Relaxed structures from a DFT study of the bcc Mo(110) / 12.5 S atoms per nm² / bcc Mo(110) junction

They can include metastable forms and reference structures, such as a clean host or a free molecule. Learned potentials proposed many of the starting structures, and made any amorphous part.

The stack (Mo80S7), relaxed in r2SCAN under constraints:
87
Lattice="7.7178 0 0 2.5726 7.2764 0 0 0 36" pbc="T T F"
Mo 3.859 0 6.5
Mo 1.286 0.91 6.5
Mo 6.431 1.819 6.5
Mo 3.859 2.729 6.5
Mo 1.286 3.638 6.5
Mo 6.431 4.548 6.5
Mo 3.859 5.457 6.5
Mo 9.004 6.367 6.5
Mo 0 0 8.728
Mo 5.145 0.91 8.728
Mo 2.573 1.819 8.728
Mo 7.718 2.729 8.728
Mo 5.145 3.638 8.728
Mo 2.573 4.548 8.728
Mo 7.718 5.457 8.728
Mo 5.145 6.367 8.728
Mo 1.285 0.914 10.952
Mo 6.43 1.821 10.969
Mo 3.86 2.728 10.951
Mo 1.288 3.639 10.957
Mo 6.433 4.547 10.952
Mo 3.86 5.456 10.955
Mo 9.002 6.37 10.952
Mo 6.43 7.275 10.958
Mo 5.165 0.922 13.182
Mo 2.578 1.819 13.19
Mo 7.701 2.713 13.182
Mo 5.132 3.657 13.179
Mo 2.558 4.538 13.17
Mo 7.716 5.452 13.192
Mo 5.16 6.379 13.171
Mo 2.59 7.252 13.203
Mo 6.438 1.811 15.349
Mo 3.863 0.005 15.442
Mo 1.296 0.955 15.364
Mo 3.923 2.703 15.353
Mo 8.999 3.636 15.44
Mo 6.431 4.479 15.351
Mo 3.876 5.433 15.421
Mo 8.956 6.374 15.365
S 2.31 4.973 17.181
S 4.832 6.754 17.182
S 0.998 2.279 17.546
S 7.809 7.094 17.55
Mo 7.613 0.148 17.642
S 4.078 2.563 17.814
S 6.516 4.285 17.815
Mo 4.976 1.185 19.544
Mo 2.462 2.291 19.523
Mo 7.517 2.983 19.545
Mo 4.843 4.065 19.503
Mo 7.309 5.716 19.525
Mo 2.3 5.012 19.585
Mo 4.795 6.777 19.584
S 7.489 0.322 19.995
Mo 3.611 0.364 21.718
Mo 6.136 2.236 21.736
Mo 8.741 3.991 21.717
Mo 1.028 1.263 21.755
Mo 3.591 3.08 21.782
Mo 6.187 4.918 21.782
Mo 3.634 5.773 21.79
Mo 8.755 6.73 21.752
Mo 7.463 0.36 23.981
Mo 4.894 1.262 23.984
Mo 2.327 2.186 23.988
Mo 7.468 3.083 23.983
Mo 4.89 3.997 23.978
Mo 2.309 4.91 23.996
Mo 7.454 5.81 23.989
Mo 4.89 6.734 23.997
Mo 3.605 0.359 26.211
Mo 1.032 1.268 26.211
Mo 6.177 2.178 26.211
Mo 3.605 3.087 26.211
Mo 8.75 3.997 26.211
Mo 6.177 4.906 26.211
Mo 3.605 5.816 26.211
Mo 8.75 6.726 26.211
Mo 7.463 0.359 28.439
Mo 4.891 1.268 28.439
Mo 2.318 2.178 28.439
Mo 7.463 3.087 28.439
Mo 4.891 3.997 28.439
Mo 2.318 4.906 28.439
Mo 7.463 5.816 28.439
Mo 4.891 6.726 28.439

The stack (Mo79S7), relaxed in r2SCAN under constraints:
86
Lattice="7.7178 0 0 2.5726 7.2764 0 0 0 36" pbc="T T F"
Mo 3.859 0 6.5
Mo 1.286 0.91 6.5
Mo 6.431 1.819 6.5
Mo 3.859 2.729 6.5
Mo 1.286 3.638 6.5
Mo 6.431 4.548 6.5
Mo 3.859 5.457 6.5
Mo 9.004 6.367 6.5
Mo 0 0 8.728
Mo 5.145 0.91 8.728
Mo 2.573 1.819 8.728
Mo 7.718 2.729 8.728
Mo 5.145 3.638 8.728
Mo 2.573 4.548 8.728
Mo 7.718 5.457 8.728
Mo 5.145 6.367 8.728
Mo 1.285 0.908 10.934
Mo 3.857 2.731 10.943
Mo 6.43 4.551 10.943
Mo 9.006 6.368 10.934
Mo 3.858 0 10.968
Mo 6.433 1.819 10.97
Mo 1.287 3.639 10.969
Mo 3.857 5.459 10.972
Mo 5.15 0.905 13.146
Mo 7.721 2.722 13.145
Mo 2.569 1.822 13.205
Mo 5.145 3.638 13.227
Mo 2.574 4.559 13.158
Mo 7.716 5.46 13.203
Mo 5.134 6.37 13.159
Mo 2.575 7.273 13.199
Mo 3.848 0.002 15.408
Mo 1.257 0.891 15.375
Mo 6.449 1.797 15.435
Mo 3.842 2.704 15.368
Mo 1.291 3.653 15.41
Mo 6.461 4.554 15.367
Mo 9.031 6.384 15.373
Mo 3.848 5.474 15.471
S 4.762 1.396 17.139
S 7.388 3.251 17.14
S 2.879 3.933 17.175
S 5.625 5.874 17.173
S 1.348 0.834 17.848
S 9.057 6.287 17.846
Mo 7.404 0.448 19.51
Mo 2.373 4.82 19.498
Mo 4.959 6.649 19.501
Mo 4.839 1.382 19.605
Mo 2.186 2.164 19.592
Mo 7.371 3.173 19.603
Mo 7.525 5.941 19.591
S 4.884 4.012 19.825
Mo 3.575 0.386 21.715
Mo 1.042 1.308 21.748
Mo 3.622 3.127 21.735
Mo 8.734 4.034 21.715
Mo 6.139 4.905 21.738
Mo 3.558 5.884 21.698
Mo 8.713 6.73 21.749
Mo 6.185 2.167 21.77
Mo 4.876 4.021 23.949
Mo 7.452 0.378 23.964
Mo 4.874 1.282 23.976
Mo 2.302 2.199 23.965
Mo 7.459 3.109 23.977
Mo 2.305 4.927 23.967
Mo 7.451 5.841 23.965
Mo 4.877 6.749 23.965
Mo 3.592 0.379 26.191
Mo 1.02 1.288 26.191
Mo 6.165 2.198 26.191
Mo 3.592 3.107 26.191
Mo 8.737 4.017 26.191
Mo 6.165 4.926 26.191
Mo 3.592 5.836 26.191
Mo 8.737 6.745 26.191
Mo 7.451 0.379 28.419
Mo 4.879 1.288 28.419
Mo 2.306 2.198 28.419
Mo 7.451 3.107 28.419
Mo 4.879 4.017 28.419
Mo 2.306 4.926 28.419
Mo 7.451 5.836 28.419
Mo 4.879 6.745 28.419

The stack (Mo78S7), relaxed in r2SCAN under constraints:
85
Lattice="7.7178 0 0 2.5726 7.2764 0 0 0 36" pbc="T T F"
Mo 3.859 0 6.5
Mo 1.286 0.91 6.5
Mo 6.431 1.819 6.5
Mo 3.859 2.729 6.5
Mo 1.286 3.638 6.5
Mo 6.431 4.548 6.5
Mo 3.859 5.457 6.5
Mo 9.004 6.367 6.5
Mo 0 0 8.728
Mo 5.145 0.91 8.728
Mo 2.573 1.819 8.728
Mo 7.718 2.729 8.728
Mo 5.145 3.638 8.728
Mo 2.573 4.548 8.728
Mo 7.718 5.457 8.728
Mo 5.145 6.367 8.728
Mo 6.431 1.817 10.943
Mo 3.857 5.462 10.949
Mo 6.431 7.275 10.943
Mo 1.286 0.912 10.956
Mo 3.858 2.732 10.979
Mo 1.287 3.637 10.951
Mo 6.432 4.545 10.956
Mo 9.006 6.363 10.975
Mo 0.002 0.007 13.173
Mo 5.148 0.909 13.194
Mo 2.586 1.827 13.179
Mo 7.735 2.739 13.184
Mo 5.136 3.635 13.166
Mo 7.707 5.455 13.174
Mo 5.123 6.35 13.17
Mo 2.567 4.557 13.276
Mo 6.421 1.817 15.274
Mo 8.969 3.624 15.345
Mo 3.893 5.475 15.342
Mo 6.428 7.262 15.272
Mo 1.286 0.924 15.407
Mo 6.426 4.545 15.394
Mo 3.917 2.664 15.58
Mo 8.977 6.436 15.57
S 4.975 0.974 17.194
S 8.024 4.906 17.197
S 3.042 6.796 17.206
S 2.163 2.399 17.253
S 4.792 4.279 17.305
S 7.213 2.213 18.98
Mo 3.912 2.71 18.997
Mo 1.566 0.945 19.129
Mo 1.41 3.757 19.17
Mo 6.297 4.42 19.191
Mo 3.832 5.517 19.21
Mo 6.623 7.126 19.22
S 9.051 6.24 19.628
Mo 5.186 0.87 21.348
Mo 7.766 2.619 21.285
Mo 5.197 6.299 21.34
Mo 2.644 1.734 21.353
Mo 5.164 3.572 21.384
Mo 2.647 4.433 21.368
Mo 7.754 5.348 21.4
Mo 2.626 7.176 21.414
Mo 1.354 0.849 23.597
Mo 6.5 1.749 23.595
Mo 3.916 2.651 23.591
Mo 1.35 3.559 23.605
Mo 6.487 4.457 23.596
Mo 3.939 5.397 23.608
Mo 9.069 6.285 23.603
Mo 6.512 7.212 23.574
Mo 5.206 0.834 25.819
Mo 2.634 1.743 25.819
Mo 7.779 2.653 25.819
Mo 5.206 3.563 25.819
Mo 2.634 4.472 25.819
Mo 7.779 5.382 25.819
Mo 5.206 6.291 25.819
Mo 2.634 7.201 25.819
Mo 1.347 0.834 28.047
Mo 6.493 1.743 28.047
Mo 3.92 2.653 28.047
Mo 1.347 3.563 28.047
Mo 6.493 4.472 28.047
Mo 3.92 5.382 28.047
Mo 9.065 6.291 28.047
Mo 6.493 7.201 28.047

The stack (Mo78S7), relaxed in r2SCAN under constraints:
85
Lattice="7.7178 0 0 2.5726 7.2764 0 0 0 36" pbc="T T F"
Mo 3.859 0 6.5
Mo 1.286 0.91 6.5
Mo 6.431 1.819 6.5
Mo 3.859 2.729 6.5
Mo 1.286 3.638 6.5
Mo 6.431 4.548 6.5
Mo 3.859 5.457 6.5
Mo 9.004 6.367 6.5
Mo 0 0 8.728
Mo 5.145 0.91 8.728
Mo 2.573 1.819 8.728
Mo 7.718 2.729 8.728
Mo 5.145 3.638 8.728
Mo 2.573 4.548 8.728
Mo 7.718 5.457 8.728
Mo 5.145 6.367 8.728
Mo 1.288 0.915 10.923
Mo 3.855 2.728 10.923
Mo 6.433 7.273 10.932
Mo 6.433 1.814 10.967
Mo 8.999 3.644 10.956
Mo 6.436 4.552 10.966
Mo 3.862 5.455 10.965
Mo 8.999 6.364 10.966
Mo 2.573 1.819 13.124
Mo 0.022 0.021 13.202
Mo 5.107 0.911 13.159
Mo 7.748 2.724 13.189
Mo 5.119 3.63 13.202
Mo 2.564 4.513 13.186
Mo 5.158 6.404 13.158
Mo 7.713 5.469 13.255
S 6.257 4.156 15.171
S 9.43 6.406 15.17
Mo 6.405 1.669 15.329
Mo 4 5.431 15.333
Mo 1.475 1.085 15.358
Mo 3.629 2.609 15.36
Mo 6.489 7.194 15.438
Mo 8.723 4.047 15.583
S 4.788 1.512 17.189
S 8.057 2.189 17.195
S 2.968 4.048 17.195
S 4.701 6.906 17.188
S 7.69 5.501 17.416
Mo 6.454 7.251 18.911
Mo 8.948 3.719 18.961
Mo 1.248 0.924 19.124
Mo 6.414 1.84 19.055
Mo 3.863 2.773 19.124
Mo 3.847 5.484 19.051
Mo 6.405 4.571 19.249
Mo 8.993 6.405 19.25
Mo 2.561 1.839 21.201
Mo 7.733 0.047 21.313
Mo 5.128 0.938 21.306
Mo 7.702 2.756 21.303
Mo 5.1 3.642 21.312
Mo 2.554 4.574 21.3
Mo 7.698 5.488 21.313
Mo 5.129 6.394 21.303
Mo 3.84 0.032 23.507
Mo 1.27 0.936 23.527
Mo 6.416 1.846 23.531
Mo 3.84 2.758 23.527
Mo 8.991 3.659 23.505
Mo 6.415 4.574 23.54
Mo 3.843 5.483 23.532
Mo 8.989 6.393 23.54
Mo 7.702 0.026 25.755
Mo 5.129 0.936 25.755
Mo 2.556 1.846 25.755
Mo 7.702 2.755 25.755
Mo 5.129 3.665 25.755
Mo 2.556 4.574 25.755
Mo 7.702 5.484 25.755
Mo 5.129 6.393 25.755
Mo 3.843 0.026 27.983
Mo 1.27 0.936 27.983
Mo 6.415 1.846 27.983
Mo 3.843 2.755 27.983
Mo 8.988 3.665 27.983
Mo 6.415 4.574 27.983
Mo 3.843 5.484 27.983
Mo 8.988 6.393 27.983

The stack (Mo77S7), relaxed in r2SCAN under constraints:
84
Lattice="7.7178 0 0 2.5726 7.2764 0 0 0 36" pbc="T T F"
Mo 3.859 0 6.5
Mo 1.286 0.91 6.5
Mo 6.431 1.819 6.5
Mo 3.859 2.729 6.5
Mo 1.286 3.638 6.5
Mo 6.431 4.548 6.5
Mo 3.859 5.457 6.5
Mo 9.004 6.367 6.5
Mo 0 0 8.728
Mo 5.145 0.91 8.728
Mo 2.573 1.819 8.728
Mo 7.718 2.729 8.728
Mo 5.145 3.638 8.728
Mo 2.573 4.548 8.728
Mo 7.718 5.457 8.728
Mo 5.145 6.367 8.728
Mo 3.859 0.001 10.929
Mo 1.293 0.917 10.93
Mo 3.85 2.726 10.93
Mo 6.431 4.556 10.947
Mo 8.997 6.369 10.948
Mo 6.444 1.835 10.98
Mo 9.001 3.643 10.972
Mo 3.84 5.453 10.979
Mo 5.116 0.896 13.134
Mo 5.169 6.391 13.134
Mo 0.017 0.032 13.181
Mo 2.564 1.833 13.186
Mo 7.728 2.726 13.199
Mo 5.112 3.634 13.179
Mo 2.571 4.537 13.2
Mo 7.712 5.47 13.267
S 6.354 4.166 15.132
S 9.387 6.314 15.13
Mo 1.448 0.943 15.337
Mo 6.427 1.684 15.308
Mo 3.779 2.591 15.336
Mo 3.984 5.418 15.308
Mo 6.484 7.199 15.325
S 4.844 1.438 17.221
S 8.119 2.116 17.217
S 3.016 3.965 17.217
S 4.75 6.83 17.222
S 7.712 5.468 17.513
Mo 8.968 3.689 18.896
Mo 6.508 7.173 18.945
Mo 1.282 0.853 19.135
Mo 6.47 1.795 19.064
Mo 3.918 2.716 19.135
Mo 3.87 5.415 19.06
Mo 6.413 4.474 19.266
Mo 9.079 6.365 19.266
Mo 2.596 1.789 21.208
Mo 5.167 0.876 21.325
Mo 7.747 2.692 21.319
Mo 5.139 3.58 21.331
Mo 2.598 4.511 21.316
Mo 7.745 5.421 21.313
Mo 5.174 6.337 21.321
Mo 2.633 7.264 21.332
Mo 1.312 0.874 23.543
Mo 6.458 1.785 23.546
Mo 3.885 2.698 23.543
Mo 1.316 3.598 23.518
Mo 3.885 5.424 23.548
Mo 6.455 7.249 23.518
Mo 6.459 4.514 23.557
Mo 9.03 6.332 23.557
Mo 5.172 0.875 25.771
Mo 2.599 1.785 25.771
Mo 7.744 2.694 25.771
Mo 5.172 3.604 25.771
Mo 2.599 4.514 25.771
Mo 7.744 5.423 25.771
Mo 5.172 6.333 25.771
Mo 2.599 7.242 25.771
Mo 1.313 0.875 27.998
Mo 6.458 1.785 27.998
Mo 3.885 2.694 27.998
Mo 1.313 3.604 27.998
Mo 6.458 4.514 27.998
Mo 3.885 5.423 27.998
Mo 9.031 6.333 27.998
Mo 6.458 7.242 27.998

The stack (Mo81S7), relaxed in r2SCAN under constraints:
88
Lattice="7.7178 0 0 2.5726 7.2764 0 0 0 36" pbc="T T F"
Mo 3.859 0 6.5
Mo 1.286 0.91 6.5
Mo 6.431 1.819 6.5
Mo 3.859 2.729 6.5
Mo 1.286 3.638 6.5
Mo 6.431 4.548 6.5
Mo 3.859 5.457 6.5
Mo 9.004 6.367 6.5
Mo 0 0 8.728
Mo 5.145 0.91 8.728
Mo 2.573 1.819 8.728
Mo 7.718 2.729 8.728
Mo 5.145 3.638 8.728
Mo 2.573 4.548 8.728
Mo 7.718 5.457 8.728
Mo 5.145 6.367 8.728
Mo 1.291 0.909 10.949
Mo 9.004 6.363 10.95
Mo 6.431 1.82 10.96
Mo 3.858 2.734 10.952
Mo 1.291 3.642 10.959
Mo 6.427 4.551 10.952
Mo 3.865 5.449 10.956
Mo 6.427 7.274 10.96
Mo 5.137 0.911 13.15
Mo 2.58 1.829 13.194
Mo 7.719 2.734 13.15
Mo 5.137 3.651 13.204
Mo 2.57 4.539 13.203
Mo 7.707 5.455 13.193
Mo 5.152 6.369 13.201
Mo 2.607 7.229 13.181
Mo 6.479 1.75 15.211
Mo 1.299 0.994 15.333
Mo 8.921 6.384 15.331
Mo 3.922 2.714 15.448
Mo 6.426 4.487 15.444
Mo 3.877 0.015 15.462
Mo 8.984 3.626 15.458
Mo 3.868 5.441 15.488
S 2.144 5.078 17.208
S 4.788 6.942 17.209
Mo 7.587 0.184 17.629
S 8.48 2.401 17.65
S 5.198 0.086 17.65
Mo 6.047 2.368 17.651
S 3.732 2.855 17.891
S 6.362 4.711 17.892
Mo 4.686 4.294 19.616
Mo 2.234 2.522 19.704
Mo 2.124 5.243 19.669
Mo 7.172 6.015 19.705
Mo 4.637 7.023 19.666
Mo 4.667 1.47 19.825
Mo 7.353 3.368 19.828
S 7.47 0.351 20.08
Mo 3.401 0.634 21.912
Mo 0.812 1.541 21.896
Mo 5.938 2.522 21.896
Mo 3.387 3.368 21.945
Mo 8.563 4.283 21.91
Mo 5.987 5.21 21.944
Mo 3.451 6.037 21.925
Mo 8.569 7.029 21.894
Mo 7.266 0.644 24.127
Mo 2.12 2.467 24.149
Mo 4.692 4.284 24.15
Mo 2.112 5.198 24.149
Mo 7.262 6.102 24.149
Mo 4.687 7.02 24.149
Mo 4.691 1.548 24.154
Mo 7.27 3.373 24.152
Mo 3.405 0.644 26.373
Mo 0.833 1.554 26.373
Mo 5.978 2.464 26.373
Mo 3.405 3.373 26.373
Mo 8.551 4.283 26.373
Mo 5.978 5.192 26.373
Mo 3.405 6.102 26.373
Mo 8.551 7.011 26.373
Mo 7.264 0.644 28.601
Mo 4.692 1.554 28.601
Mo 2.119 2.464 28.601
Mo 7.264 3.373 28.601
Mo 4.692 4.283 28.601
Mo 2.119 5.192 28.601
Mo 7.264 6.102 28.601
Mo 4.692 7.011 28.601

The stack (Mo79S7), relaxed in r2SCAN under constraints:
86
Lattice="7.7178 0 0 2.5726 7.2764 0 0 0 36" pbc="T T F"
Mo 3.859 0 6.5
Mo 1.286 0.91 6.5
Mo 6.431 1.819 6.5
Mo 3.859 2.729 6.5
Mo 1.286 3.638 6.5
Mo 6.431 4.548 6.5
Mo 3.859 5.457 6.5
Mo 9.004 6.367 6.5
Mo 0 0 8.728
Mo 5.145 0.91 8.728
Mo 2.573 1.819 8.728
Mo 7.718 2.729 8.728
Mo 5.145 3.638 8.728
Mo 2.573 4.548 8.728
Mo 7.718 5.457 8.728
Mo 5.145 6.367 8.728
Mo 1.287 0.917 10.937
Mo 6.436 4.543 10.949
Mo 3.852 5.449 10.941
Mo 8.997 6.364 10.949
Mo 6.42 7.27 10.95
Mo 6.434 1.821 10.953
Mo 3.847 2.72 10.952
Mo 8.993 3.638 10.964
Mo 0.083 0.004 13.134
Mo 5.109 3.672 13.109
Mo 5.15 0.888 13.185
Mo 2.553 1.858 13.211
Mo 2.544 4.572 13.203
Mo 7.756 5.462 13.201
Mo 5.167 6.377 13.167
Mo 7.691 2.725 13.28
S 6.132 1.929 15.12
Mo 3.831 2.637 15.302
Mo 6.404 7.049 15.314
Mo 6.208 4.382 15.403
Mo 3.824 5.461 15.37
Mo 9.29 6.878 15.407
Mo 8.911 3.933 15.499
Mo 1.438 0.997 15.567
S 7.776 5.657 16.842
S 2.975 4.012 17.024
S 3.525 1.125 17.273
S 8.233 2.424 17.346
S 3.267 6.807 17.37
S 5.69 3.967 17.841
Mo 1.759 1.158 19.007
Mo 4.098 2.856 19.192
Mo 1.752 3.981 19.168
Mo 4.426 0.282 19.343
Mo 6.857 2.271 19.294
Mo 7.157 5.085 19.279
Mo 4.426 5.683 19.306
Mo 9.543 6.758 19.323
Mo 0.471 0.319 21.435
Mo 8.178 3.034 21.414
Mo 3.057 4.836 21.42
Mo 5.604 6.668 21.422
Mo 5.606 1.236 21.469
Mo 3.008 2.121 21.45
Mo 5.618 3.949 21.463
Mo 8.241 5.783 21.538
Mo 4.336 0.319 23.699
Mo 1.765 1.223 23.679
Mo 6.914 2.136 23.687
Mo 4.333 3.045 23.686
Mo 1.771 3.944 23.707
Mo 6.911 4.862 23.678
Mo 4.336 5.771 23.681
Mo 9.491 6.678 23.688
Mo 0.477 0.308 25.913
Mo 5.622 1.218 25.913
Mo 3.05 2.127 25.913
Mo 8.195 3.037 25.913
Mo 5.622 3.946 25.913
Mo 3.05 4.856 25.913
Mo 8.195 5.765 25.913
Mo 5.622 6.675 25.913
Mo 4.336 0.308 28.141
Mo 1.763 1.218 28.141
Mo 6.909 2.127 28.141
Mo 4.336 3.037 28.141
Mo 1.763 3.946 28.141
Mo 6.909 4.856 28.141
Mo 4.336 5.765 28.141
Mo 9.481 6.675 28.141

The stack (Mo78S7), relaxed in r2SCAN under constraints:
85
Lattice="7.7178 0 0 2.5726 7.2764 0 0 0 36" pbc="T T F"
Mo 3.859 0 6.5
Mo 1.286 0.91 6.5
Mo 6.431 1.819 6.5
Mo 3.859 2.729 6.5
Mo 1.286 3.638 6.5
Mo 6.431 4.548 6.5
Mo 3.859 5.457 6.5
Mo 9.004 6.367 6.5
Mo 0 0 8.728
Mo 5.145 0.91 8.728
Mo 2.573 1.819 8.728
Mo 7.718 2.729 8.728
Mo 5.145 3.638 8.728
Mo 2.573 4.548 8.728
Mo 7.718 5.457 8.728
Mo 5.145 6.367 8.728
Mo 6.434 1.809 10.938
Mo 3.852 5.461 10.936
Mo 9.001 6.365 10.949
Mo 3.853 0.007 10.961
Mo 1.29 0.911 10.952
Mo 3.86 2.731 10.961
Mo 1.291 3.63 10.96
Mo 6.416 4.536 10.966
Mo 5.168 0.93 13.177
Mo 7.728 2.69 13.163
Mo 5.188 3.669 13.158
Mo 2.6 4.561 13.179
Mo 7.739 5.473 13.195
Mo 5.114 6.391 13.161
Mo 10.273 7.26 13.164
Mo 2.621 1.853 13.271
S 6.497 4.595 15.134
Mo 6.441 1.811 15.328
Mo 8.914 3.676 15.31
Mo 3.866 5.466 15.327
Mo 9 6.365 15.346
Mo 6.436 7.178 15.312
Mo 1.113 0.786 15.379
S 3.127 2.211 15.642
S 5.975 2.261 17.717
S 8.714 4.191 17.7
S 4.12 4.887 17.717
S 6.852 6.819 17.703
S 1.174 0.835 17.868
Mo 7.737 2.635 19.35
Mo 5.058 6.421 19.353
Mo 5.106 0.892 19.486
Mo 5.094 3.606 19.519
Mo 2.539 4.521 19.487
Mo 7.706 5.451 19.508
Mo 2.548 1.808 19.677
Mo 10.222 7.228 19.717
Mo 6.397 4.527 21.621
Mo 1.254 0.891 21.737
Mo 3.849 2.725 21.743
Mo 6.402 1.811 21.77
Mo 8.963 3.62 21.771
Mo 3.838 5.436 21.772
Mo 8.936 6.323 21.759
Mo 6.397 7.248 21.768
Mo 7.68 2.714 23.944
Mo 5.114 6.34 23.945
Mo 5.109 0.891 23.974
Mo 2.539 1.798 23.989
Mo 5.111 3.616 23.98
Mo 2.539 4.524 23.972
Mo 7.685 5.439 23.983
Mo 10.258 7.257 23.991
Mo 1.253 0.889 26.201
Mo 6.398 1.799 26.201
Mo 3.825 2.708 26.201
Mo 8.97 3.618 26.201
Mo 6.398 4.527 26.201
Mo 3.825 5.437 26.201
Mo 8.97 6.346 26.201
Mo 6.398 7.256 26.201
Mo 5.112 0.889 28.429
Mo 2.539 1.799 28.429
Mo 7.684 2.708 28.429
Mo 5.112 3.618 28.429
Mo 2.539 4.527 28.429
Mo 7.684 5.437 28.429
Mo 5.112 6.346 28.429
Mo 10.257 7.256 28.429

The stack (Mo78S7), relaxed in r2SCAN under constraints:
85
Lattice="7.7178 0 0 2.5726 7.2764 0 0 0 36" pbc="T T F"
Mo 3.859 0 6.5
Mo 1.286 0.91 6.5
Mo 6.431 1.819 6.5
Mo 3.859 2.729 6.5
Mo 1.286 3.638 6.5
Mo 6.431 4.548 6.5
Mo 3.859 5.457 6.5
Mo 9.004 6.367 6.5
Mo 0 0 8.728
Mo 5.145 0.91 8.728
Mo 2.573 1.819 8.728
Mo 7.718 2.729 8.728
Mo 5.145 3.638 8.728
Mo 2.573 4.548 8.728
Mo 7.718 5.457 8.728
Mo 5.145 6.367 8.728
Mo 3.862 2.725 10.94
Mo 6.43 4.545 10.941
Mo 9.001 6.367 10.93
Mo 1.286 0.907 10.952
Mo 6.425 1.812 10.961
Mo 9.002 3.639 10.973
Mo 3.864 5.456 10.959
Mo 6.43 7.267 10.983
Mo 7.701 2.721 13.13
Mo 2.598 4.555 13.107
Mo 0.02 0.001 13.194
Mo 5.129 0.888 13.157
Mo 2.58 1.809 13.244
Mo 5.146 3.627 13.215
Mo 7.716 5.456 13.242
Mo 5.161 6.365 13.192
Mo 1.397 3.655 15.323
Mo 1.166 0.981 15.376
Mo 6.283 1.661 15.385
Mo 3.845 2.811 15.403
Mo 6.541 4.434 15.428
Mo 3.921 5.497 15.423
Mo 9.005 6.293 15.362
Mo 6.397 7.27 15.6
S 7.738 2.627 17.02
S 4.767 1.582 17.235
S 2.831 4.318 17.191
S 7.469 5.824 17.163
S 4.596 6.981 17.185
Mo 7.456 2.892 19.538
Mo 4.972 3.815 19.54
Mo 7.438 5.552 19.533
Mo 4.858 1.049 19.601
Mo 2.331 4.637 19.576
Mo 4.916 6.425 19.576
S 9.725 7.212 19.596
S 2.435 2.057 19.705
Mo 1.034 1.025 21.6
Mo 3.595 0.068 21.731
Mo 6.181 1.948 21.709
Mo 3.605 2.841 21.676
Mo 8.718 3.756 21.722
Mo 6.175 4.64 21.719
Mo 3.624 5.56 21.717
Mo 8.765 6.482 21.707
Mo 7.463 0.107 23.925
Mo 4.885 1.015 23.931
Mo 2.305 1.917 23.917
Mo 7.459 2.83 23.938
Mo 4.889 3.744 23.939
Mo 2.313 4.65 23.931
Mo 4.884 6.468 23.939
Mo 7.456 5.559 23.954
Mo 3.599 0.103 26.158
Mo 1.026 1.012 26.158
Mo 6.172 1.922 26.158
Mo 3.599 2.832 26.158
Mo 8.744 3.741 26.158
Mo 6.172 4.651 26.158
Mo 3.599 5.56 26.158
Mo 8.744 6.47 26.158
Mo 7.458 0.103 28.386
Mo 4.885 1.012 28.386
Mo 2.313 1.922 28.386
Mo 7.458 2.832 28.386
Mo 4.885 3.741 28.386
Mo 2.313 4.651 28.386
Mo 7.458 5.56 28.386
Mo 4.885 6.47 28.386

The stack (Mo79S7), relaxed in r2SCAN under constraints:
86
Lattice="7.7178 0 0 2.5726 7.2764 0 0 0 36" pbc="T T F"
Mo 3.859 0 6.5
Mo 1.286 0.91 6.5
Mo 6.431 1.819 6.5
Mo 3.859 2.729 6.5
Mo 1.286 3.638 6.5
Mo 6.431 4.548 6.5
Mo 3.859 5.457 6.5
Mo 9.004 6.367 6.5
Mo 0 0 8.728
Mo 5.145 0.91 8.728
Mo 2.573 1.819 8.728
Mo 7.718 2.729 8.728
Mo 5.145 3.638 8.728
Mo 2.573 4.548 8.728
Mo 7.718 5.457 8.728
Mo 5.145 6.367 8.728
Mo 6.43 1.82 10.943
Mo 3.865 2.731 10.943
Mo 3.858 5.455 10.944
Mo 3.859 0.004 10.96
Mo 1.291 0.904 10.979
Mo 1.29 3.638 10.951
Mo 6.435 4.553 10.974
Mo 9.007 6.371 10.95
Mo 5.128 0.897 13.16
Mo 2.559 1.796 13.196
Mo 7.716 2.73 13.193
Mo 5.144 3.647 13.168
Mo 2.597 4.563 13.15
Mo 7.715 5.465 13.181
Mo 2.578 7.27 13.156
Mo 5.154 6.357 13.279
Mo 1.321 3.663 15.23
Mo 6.466 1.771 15.251
Mo 3.872 0.017 15.38
Mo 3.915 2.759 15.417
Mo 3.815 5.476 15.364
Mo 1.298 0.964 15.531
Mo 9.034 6.402 15.457
Mo 6.5 4.492 15.579
S 7.792 2.725 17.074
S 2.98 1.427 17.235
S 4.788 3.996 17.26
S 7.372 6.001 17.275
S 2.553 6.213 17.564
Mo 4.946 6.351 17.823
S 5.837 1.541 19.411
Mo 2.585 4.733 19.51
Mo 2.564 2.013 19.642
Mo 7.882 3.02 19.574
Mo 5.128 3.839 19.622
Mo 0.113 0.184 19.654
Mo 7.626 5.611 19.653
S 5.114 6.764 20.09
Mo 6.413 1.987 21.735
Mo 1.288 1.18 21.847
Mo 3.841 2.926 21.797
Mo 9.036 3.85 21.82
Mo 6.474 4.695 21.821
Mo 3.876 5.643 21.778
Mo 9.025 6.521 21.781
Mo 3.896 0.184 21.881
Mo 7.746 0.202 24.025
Mo 5.185 1.112 24.031
Mo 7.745 2.935 24.045
Mo 5.176 3.836 24.024
Mo 2.604 4.749 24.036
Mo 5.188 6.578 24.033
Mo 2.598 2.024 24.051
Mo 7.749 5.652 24.051
Mo 3.889 0.203 26.263
Mo 1.317 1.112 26.263
Mo 6.462 2.022 26.263
Mo 3.889 2.931 26.263
Mo 9.034 3.841 26.263
Mo 6.462 4.75 26.263
Mo 3.889 5.66 26.263
Mo 9.034 6.569 26.263
Mo 7.748 0.203 28.491
Mo 5.175 1.112 28.491
Mo 2.603 2.022 28.491
Mo 7.748 2.931 28.491
Mo 5.175 3.841 28.491
Mo 2.603 4.75 28.491
Mo 7.748 5.66 28.491
Mo 5.175 6.569 28.491
